Relaxed structures from a DFT study of one H2 molecule in organosilicate glass (SiCOH) with one methyl group to three Si (modelled as Si30C10O55H30)

They can include metastable forms, forms that only their symmetry keeps from distorting, and reference structures, such as a clean host or a free molecule. Many lattices were held, and may come from another functional. Learned potentials proposed many of the starting structures, and made any amorphous part.

A cell of the film with one added H2 (10 C, 32 H, 55 O and 30 Si atoms), relaxed in r2SCAN+rVV10:
127
Lattice="11.9281 0.253 0.5191 0.2599 12.0237 -0.0703 0.5195 -0.0606 11.5323" pbc="T T T"
Si 4.683 11.104 0.403
O 6.207 11.651 0.386
C 0.575 9.742 0.463
O 1.028 1.039 0.611
H 11.801 10.751 0.614
H 12.059 9.008 0.816
O 3.465 0.193 1.108
Si 9.034 5.789 1.243
O 5.14 7.203 1.21
O 8.541 7.329 1.174
O 4.292 2.997 1.332
O 4.588 9.758 1.279
O 11.981 3.708 1.411
H 6.846 4.722 1.482
Si 11.952 5.318 1.63
Si 8.162 8.821 1.622
Si 2.058 0.611 1.777
H 8.149 3.65 2.013
C 7.796 4.687 2.024
O 10.454 5.755 2.048
Si 5.222 8.534 2.122
Si 0.955 9.967 2.249
H 10 0.533 2.329
O 1.048 5.492 2.261
O 6.776 8.821 2.469
O 9.328 9.479 2.5
O 1.692 11.406 2.537
O 2.368 1.859 2.757
Si 3.651 2.867 2.817
O 1.93 8.783 2.753
H 8.369 0.452 2.982
H 7.604 4.974 3.063
C 9.42 0.244 3.208
H 6.132 11.469 3.237
O 3.154 4.309 3.316
O 4.405 8.286 3.48
Si 1.857 5.236 3.649
Si 9.955 10.511 3.587
O 11.547 10.192 3.692
H 4.44 11.271 3.725
O 4.773 2.302 3.808
H 9.723 0.884 4.045
Si 2.843 8.202 3.963
C 5.443 11.522 4.087
O 2.431 6.65 4.188
H 0.434 3.439 4.454
H 7.58 1.725 4.69
H 5.745 10.753 4.808
Si 5.215 1.179 4.915
C 0.783 4.388 4.877
O 9.29 10.193 5.026
H 5.336 6.452 5.096
H 6.158 4.903 5.349
H 2.827 10.249 5.287
H 4.395 4.977 5.351
C 6.883 1.668 5.532
C 2.707 9.182 5.506
H 0.37 0.501 5.616
H 11.835 5.241 5.659
C 5.299 5.511 5.654
H 1.326 4.163 5.801
H 6.868 2.653 6.005
H 1.757 9.045 6.029
O 4.091 1.218 6.122
H 11.624 8.642 6.147
H 3.508 8.894 6.193
H 7.291 0.957 6.258
H 1.745 6.522 6.65
H 10.257 7.636 6.645
Si 9.644 9.996 6.592
C 0.434 0.56 6.709
H 1.034 6.61 6.848
C 10.782 8.578 6.843
H 0.882 1.52 6.972
H 1.37 11.791 6.978
O 10.227 11.373 7.209
O 8.208 9.717 7.298
Si 5.358 5.788 7.455
Si 3.937 1.307 7.713
O 9.777 1.949 7.726
O 6.817 6.41 7.862
H 11.173 8.533 7.864
Si 10.702 0.609 7.967
O 4.188 6.813 7.956
O 2.813 2.415 8.091
O 5.821 10.442 8.055
O 5.179 4.382 8.281
O 3.702 11.912 8.268
O 5.355 1.752 8.381
O 7.556 3.264 8.375
Si 7.274 9.944 8.564
O 3.496 9.282 8.675
Si 9.098 2.984 8.764
O 9.927 4.373 8.766
Si 6.033 3.138 8.881
Si 4.421 10.596 8.862
O 1.956 4.68 9.062
Si 3.503 7.721 9.109
Si 7.418 6.995 9.244
O 9.015 6.786 9.292
Si 2.289 3.146 9.424
O 1.968 7.278 9.359
O 7.064 8.56 9.37
O 11.59 6.288 9.531
O 10.752 0.389 9.601
O 7.911 11.007 9.611
Si 10.105 5.67 9.719
Si 1.135 5.934 9.682
O 0.943 2.427 9.975
O 9.116 2.334 10.25
O 4.721 10.754 10.431
O 5.972 3.174 10.505
O 6.684 6.258 10.492
O 4.352 7.567 10.483
O 3.358 3.006 10.634
Si 9.988 1.106 10.842
Si 8.096 11.075 11.22
O 9.876 5.229 11.253
O 0.987 5.75 11.276
Si 5.302 6.546 11.303
Si 4.676 3.56 11.398
H 2.001 9.741 11.382
O 4.515 5.16 11.504
O 9.284 12.103 11.554
O 8.473 9.616 11.793
O 11.008 1.662 11.962
Si 12.477 2.32 12.03

A cell of the film with one added H2 (10 C, 32 H, 55 O and 30 Si atoms), relaxed in r2SCAN+rVV10:
127
Lattice="11.9281 0.253 0.5191 0.2599 12.0237 -0.0703 0.5195 -0.0606 11.5323" pbc="T T T"
Si 0.075 2.186 0.019
O 8.02 9.739 0.302
Si 4.729 11.151 0.425
O 6.253 11.7 0.412
O 10.526 1.799 0.476
C 0.641 9.777 0.499
H 11.872 10.786 0.641
O 1.06 1.09 0.66
O 0.121 3.524 0.916
H 12.124 9.043 0.854
O 3.503 0.239 1.119
O 5.154 7.25 1.239
O 8.603 7.38 1.183
Si 9.095 5.84 1.27
O 4.636 9.81 1.308
O 4.342 3.05 1.367
H 6.955 4.68 1.42
Si 12.017 5.385 1.669
Si 8.219 8.866 1.651
Si 2.106 0.656 1.81
C 7.848 4.746 2.05
O 10.514 5.817 2.078
Si 5.266 8.581 2.147
H 8.245 3.733 2.169
O 1.088 5.541 2.33
Si 1.012 10.009 2.287
H 10.064 0.561 2.366
O 6.825 8.851 2.483
O 9.374 9.509 2.554
O 1.747 11.45 2.572
O 2.425 1.9 2.792
O 1.988 8.83 2.799
Si 3.701 2.917 2.852
H 8.43 0.492 3.01
H 7.542 5.113 3.034
C 9.478 0.279 3.243
H 6.174 11.518 3.26
O 3.194 4.353 3.36
O 4.467 8.348 3.517
Si 10.009 10.548 3.631
Si 1.915 5.297 3.712
O 11.602 10.23 3.725
O 4.829 2.354 3.839
H 4.483 11.318 3.755
Si 2.908 8.26 4.009
H 9.782 0.922 4.077
C 5.488 11.57 4.113
O 2.504 6.709 4.239
H 7.633 1.75 4.718
H 0.51 3.542 4.692
H 9.605 4.128 4.702
H 5.793 10.801 4.832
Si 5.266 1.226 4.942
C 0.883 4.519 5.017
H 5.448 6.491 5.117
O 9.357 10.24 5.078
H 9.532 3.594 5.216
H 4.525 5.001 5.348
H 2.799 10.307 5.345
H 6.29 4.956 5.391
C 6.936 1.704 5.559
C 2.772 9.232 5.557
H 0.422 0.526 5.665
C 5.412 5.549 5.673
H 11.949 5.394 5.799
H 1.475 4.366 5.927
H 6.93 2.692 6.027
O 4.141 1.27 6.149
H 1.862 9.018 6.125
H 11.702 8.681 6.157
H 3.625 9.001 6.2
H 7.336 0.992 6.289
Si 9.722 10.025 6.64
H 10.339 7.671 6.655
C 0.487 0.607 6.757
C 10.869 8.607 6.862
H 0.925 1.577 7.001
H 1.431 11.852 7.04
O 10.295 11.4 7.272
O 8.293 9.727 7.355
Si 5.428 5.832 7.474
Si 3.991 1.35 7.74
O 9.823 1.984 7.762
O 6.876 6.46 7.908
H 11.272 8.543 7.878
Si 10.757 0.649 8.018
O 4.247 6.855 7.951
O 2.862 2.45 8.125
O 5.896 10.477 8.083
O 5.235 4.43 8.307
O 3.77 11.947 8.285
O 5.408 1.798 8.409
O 7.607 3.31 8.4
Si 7.345 9.98 8.607
O 3.563 9.32 8.685
Si 9.147 3.028 8.794
O 9.98 4.415 8.794
Si 6.085 3.185 8.909
Si 4.489 10.632 8.88
O 2.013 4.715 9.108
Si 3.56 7.756 9.105
O 9.07 6.825 9.34
Si 7.474 7.038 9.294
O 2.02 7.311 9.329
O 7.124 8.605 9.427
Si 2.34 3.177 9.461
O 11.649 6.319 9.565
O 7.974 11.055 9.646
O 10.806 0.448 9.654
Si 1.194 5.978 9.714
Si 10.163 5.706 9.753
O 0.993 2.463 10.011
O 9.157 2.388 10.284
O 6.023 3.22 10.533
O 6.734 6.301 10.539
O 4.394 7.594 10.488
O 4.777 10.789 10.453
O 3.412 3.031 10.668
Si 10.034 1.17 10.887
O 9.944 5.262 11.288
O 1.064 5.827 11.319
Si 5.339 6.586 11.329
Si 8.15 11.131 11.257
Si 4.725 3.6 11.428
H 2.073 9.771 11.426
O 4.554 5.199 11.525
O 9.068 0.145 11.668
